Relaxed structures from a DFT study of Sn(NMe2)4 adsorbed on 4H-SiC(0001), with one H on each top Si atom

They can include metastable forms and reference structures, such as a clean host or a free molecule. Learned potentials proposed many of the starting structures, and made any amorphous part.

A slab (C56H48N4Si48Sn), relaxed in r2SCAN+rVV10 with the first 36 atoms held:
157
Lattice="10.6518 0 0 -5.3259 9.2248 0 0 0 35" pbc="T T F"
H 0 0 5
H 5.326 0 5
H 2.663 1.537 5
H 7.989 1.537 5
H 0 3.075 5
H 5.326 3.075 5
H -2.663 4.612 5
H 2.663 4.612 5
H 0 6.15 5
H 5.326 6.15 5
H -2.663 7.687 5
H 2.663 7.687 5
C 0 0 6.098
C 5.326 0 6.098
C 2.663 1.537 6.098
C 7.989 1.537 6.098
C 0 3.075 6.098
C 5.326 3.075 6.098
C -2.663 4.612 6.098
C 2.663 4.612 6.098
C 0 6.15 6.098
C 5.326 6.15 6.098
C -2.663 7.687 6.098
C 2.663 7.687 6.098
Si 3.551 0 6.729
Si 8.877 0 6.729
Si 0.888 1.537 6.729
Si 6.213 1.537 6.729
Si -1.775 3.075 6.729
Si 3.551 3.075 6.729
Si 0.888 4.612 6.729
Si 6.213 4.612 6.729
Si -1.775 6.15 6.729
Si 3.551 6.15 6.729
Si -4.438 7.687 6.729
Si 0.888 7.687 6.729
C 3.551 0 8.617
C 8.877 0 8.617
C 0.888 1.537 8.617
C 6.214 1.537 8.617
C -1.775 3.075 8.617
C 3.551 3.075 8.617
C 0.888 4.612 8.617
C 6.214 4.612 8.617
C -1.775 6.15 8.617
C 3.551 6.15 8.617
C -4.438 7.687 8.617
C 0.888 7.687 8.617
Si 0 0 9.246
Si 5.326 0 9.246
Si 2.663 1.537 9.246
Si 7.989 1.537 9.246
Si 0 3.075 9.246
Si 5.326 3.075 9.246
Si -2.663 4.612 9.246
Si 2.663 4.612 9.246
Si 0 6.15 9.246
Si 5.326 6.15 9.246
Si -2.663 7.687 9.246
Si 2.663 7.687 9.246
C 0 0 11.129
C 5.326 0 11.13
C 2.663 1.537 11.13
C 7.989 1.538 11.13
C 0 3.075 11.129
C 5.326 3.075 11.13
C -2.663 4.612 11.13
C 2.663 4.612 11.129
C 5.326 6.149 11.129
C 0 6.15 11.129
C -2.663 7.687 11.129
C 2.663 7.687 11.129
Si 1.775 -0.001 11.763
Si 7.101 0 11.764
Si -0.888 1.537 11.764
Si 4.438 1.537 11.765
Si 1.775 3.075 11.763
Si 7.101 3.075 11.765
Si -0.887 4.612 11.763
Si 4.438 4.612 11.765
Si 1.775 6.149 11.763
Si -3.551 6.15 11.763
Si -0.888 7.687 11.764
Si 4.438 7.687 11.764
C 7.101 0 13.656
C -0.888 1.538 13.657
C 4.438 1.537 13.658
C 1.774 3.076 13.655
C 7.101 3.075 13.658
C -0.887 4.612 13.654
C 4.438 4.612 13.658
C 1.775 6.149 13.655
C -3.551 6.151 13.655
C -0.888 7.687 13.657
C 4.439 7.687 13.656
C -3.552 9.224 13.654
Si 0 0 14.273
Si 5.326 0 14.276
Si 2.661 1.537 14.269
Si 7.989 1.537 14.276
Si -0.001 3.075 14.273
Si 5.326 3.074 14.276
Si -2.662 4.614 14.269
Si 2.662 4.612 14.273
Si 0 6.15 14.272
Si 5.326 6.15 14.273
Si -2.663 7.688 14.273
Si 2.663 7.687 14.269
H 0.001 0 15.764
H 5.331 0.001 15.766
H 2.647 1.536 15.755
H 7.987 1.531 15.766
H -0.002 3.076 15.765
H 5.326 3.074 15.767
H -2.654 4.624 15.756
H 2.661 4.612 15.764
H -0.001 6.148 15.764
H 5.326 6.15 15.765
H -2.663 7.689 15.765
H 2.665 7.681 15.759
H 4.247 1.187 17.631
H 7.499 3.014 17.637
H 1.092 7.825 17.659
H 3.258 9.045 17.667
H 3.421 2.735 17.878
H 6.594 4.517 17.882
H 2.582 1.216 18.231
H -2.325 4.458 18.239
C 3.558 1.72 18.29
C 7.394 3.879 18.296
C 8.261 0.299 18.601
N 6.812 0.428 18.614
C 0.843 8.348 18.592
H -0.244 8.45 18.637
H 8.738 1.279 18.656
H 1.158 7.694 19.422
H 3.323 8.908 19.43
N 4.044 1.719 19.653
N 7.143 3.461 19.659
Sn 6.053 1.771 19.957
H 3.063 3.537 20.197
H 6.085 5.238 20.198
C 3.197 2.497 20.538
C 6.908 4.59 20.541
H 2.197 2.045 20.596
H -2.843 5.216 20.599
H 3.613 2.523 21.546
H 6.672 4.248 21.55
H 4.487 0.278 22.038
N 6.229 1.448 21.954
H 8.128 2.339 22.051
C 5.438 0.394 22.56
H 8.109 0.64 22.563
C 7.535 1.582 22.568
H 0.625 8.643 22.554
H 5.22 0.638 23.608
H 7.432 1.892 23.617

A slab (C56H48N4Si48Sn), relaxed in r2SCAN+rVV10 with the first 36 atoms held:
157
Lattice="10.6518 0 0 -5.3259 9.2248 0 0 0 35" pbc="T T F"
H 0 0 5
H 5.326 0 5
H 2.663 1.537 5
H 7.989 1.537 5
H 0 3.075 5
H 5.326 3.075 5
H -2.663 4.612 5
H 2.663 4.612 5
H 0 6.15 5
H 5.326 6.15 5
H -2.663 7.687 5
H 2.663 7.687 5
C 0 0 6.098
C 5.326 0 6.098
C 2.663 1.537 6.098
C 7.989 1.537 6.098
C 0 3.075 6.098
C 5.326 3.075 6.098
C -2.663 4.612 6.098
C 2.663 4.612 6.098
C 0 6.15 6.098
C 5.326 6.15 6.098
C -2.663 7.687 6.098
C 2.663 7.687 6.098
Si 3.551 0 6.729
Si 8.877 0 6.729
Si 0.888 1.537 6.729
Si 6.213 1.537 6.729
Si -1.775 3.075 6.729
Si 3.551 3.075 6.729
Si 0.888 4.612 6.729
Si 6.213 4.612 6.729
Si -1.775 6.15 6.729
Si 3.551 6.15 6.729
Si -4.438 7.687 6.729
Si 0.888 7.687 6.729
C 3.551 0 8.617
C 8.877 -0.001 8.617
C 0.888 1.537 8.617
C 6.214 1.537 8.617
C -1.775 3.075 8.617
C 3.551 3.074 8.617
C 0.888 4.612 8.617
C 6.214 4.612 8.617
C -1.775 6.149 8.617
C 3.551 6.149 8.617
C -4.438 7.687 8.617
C 0.888 7.687 8.617
Si 0 -0.001 9.246
Si 5.326 0 9.246
Si 2.664 1.537 9.246
Si 7.989 1.537 9.245
Si 0 3.074 9.246
Si 5.326 3.074 9.246
Si -2.663 4.612 9.246
Si 2.663 4.612 9.246
Si 0 6.149 9.246
Si 5.326 6.149 9.246
Si -2.663 7.687 9.246
Si 2.663 7.687 9.246
C 0 -0.001 11.129
C 5.326 -0.001 11.13
C 2.664 1.537 11.131
C 7.99 1.536 11.128
C 0 3.074 11.13
C 5.326 3.074 11.129
C -2.662 4.612 11.129
C 2.663 4.611 11.129
C 0 6.149 11.129
C 5.326 6.149 11.129
C -2.663 7.686 11.129
C 2.663 7.686 11.129
Si 7.102 0 11.764
Si -0.888 1.537 11.765
Si 4.439 1.537 11.767
Si 1.775 3.074 11.764
Si 7.102 3.074 11.762
Si -0.887 4.612 11.764
Si 4.439 4.611 11.764
Si -3.55 6.149 11.764
Si 1.775 6.149 11.762
Si -0.887 7.686 11.764
Si 4.438 7.687 11.763
Si -3.55 9.223 11.763
C 7.102 3.073 13.649
C 7.102 -0.001 13.655
C -0.888 1.536 13.657
C 4.44 1.537 13.662
C 1.775 3.074 13.657
C -0.887 4.611 13.657
C 4.438 4.612 13.656
C -3.551 6.148 13.658
C 1.775 6.148 13.654
C -0.887 7.686 13.657
C 4.438 7.687 13.655
C -3.55 9.223 13.654
Si 0.001 -0.001 14.27
Si 2.662 1.535 14.272
Si 7.987 1.538 14.278
Si -0.001 3.073 14.273
Si 5.332 3.076 14.274
Si 2.664 4.611 14.272
Si 7.988 4.607 14.273
Si 0 6.149 14.271
Si 5.324 6.149 14.271
Si -2.663 7.686 14.272
Si 2.661 7.686 14.268
Si 0.003 9.222 14.276
H 2.649 1.53 15.762
H 7.973 1.546 15.766
H 0 3.073 15.766
H 5.35 3.09 15.763
H 2.663 4.614 15.764
H 7.983 4.59 15.76
H 0.003 6.151 15.764
H 5.317 6.153 15.762
H -2.662 7.688 15.765
H 2.654 7.676 15.757
H -5.316 9.222 15.761
H 0.01 9.211 15.767
H 4.612 1.386 17.525
H 3.545 8.758 17.529
H 7.066 5.727 17.564
H 3.724 2.914 17.665
H -1.303 4.731 17.652
H 9.215 1.225 17.873
H 1.318 7.857 17.994
C 4.026 2.003 18.21
C 8.712 0.335 18.26
H 5.721 4.84 18.289
N 7.289 0.58 18.42
H 3.103 1.453 18.449
C 6.776 5.099 18.416
N 7.595 3.901 18.451
C -1.646 4.219 18.562
H -1.043 3.316 18.676
C 1.258 8.594 18.807
H 0.202 8.806 18.99
H 9.217 0.025 19.192
H 6.871 5.72 19.323
N 4.773 2.288 19.413
Sn 6.79 2.294 19.411
H -1.415 4.885 19.41
H 1.673 8.115 19.71
H 3.764 4.105 19.888
C 4.052 3.139 20.335
H 3.126 2.646 20.661
H 4.657 3.336 21.222
H -2.288 4.102 21.347
N 7.247 2.33 21.401
H 6.28 0.501 21.748
H -1.33 2.682 21.813
C 8.329 3.156 21.891
H 8.028 0.445 22.058
C 7.128 1.079 22.123
H 8.168 3.392 22.952
H 6.947 1.275 23.189

The free adsorbate (C8H24N4Sn), relaxed in r2SCAN+rVV10:
37
C8H24N4Sn
Sn 0 0.001 0
C -1.298 2.087 -1.724
N -1.089 1.682 -0.347
C -0.879 2.819 0.529
H -0.483 2.717 -2.116
H -2.226 2.67 -1.81
H -1.39 1.215 -2.374
H -0.664 2.488 1.547
H -1.782 3.443 0.561
H -0.049 3.467 0.201
C 0.624 -1.343 2.608
N -0.157 -0.277 2.009
C -1.474 -0.166 2.607
H 1.586 -1.447 2.103
H 0.115 -2.321 2.571
H 0.819 -1.12 3.665
H -1.386 0.12 3.664
H -2.065 0.6 2.1
H -2.043 -1.11 2.573
C 2.46 -0.008 -1.72
N 2.003 -0.046 -0.344
C 2.861 0.726 0.536
H 3.443 -0.491 -1.806
H 1.766 -0.542 -2.372
H 2.568 1.018 -2.109
H 3.865 0.281 0.571
H 2.463 0.735 1.552
H 2.981 1.772 0.21
C -2.197 -1.472 -1.416
N -0.755 -1.354 -1.316
C -0.095 -2.642 -1.419
H -2.675 -0.501 -1.274
H -2.623 -2.17 -0.677
H -2.479 -1.843 -2.41
H 0.982 -2.537 -1.275
H -0.262 -3.074 -2.414
H -0.465 -3.374 -0.682
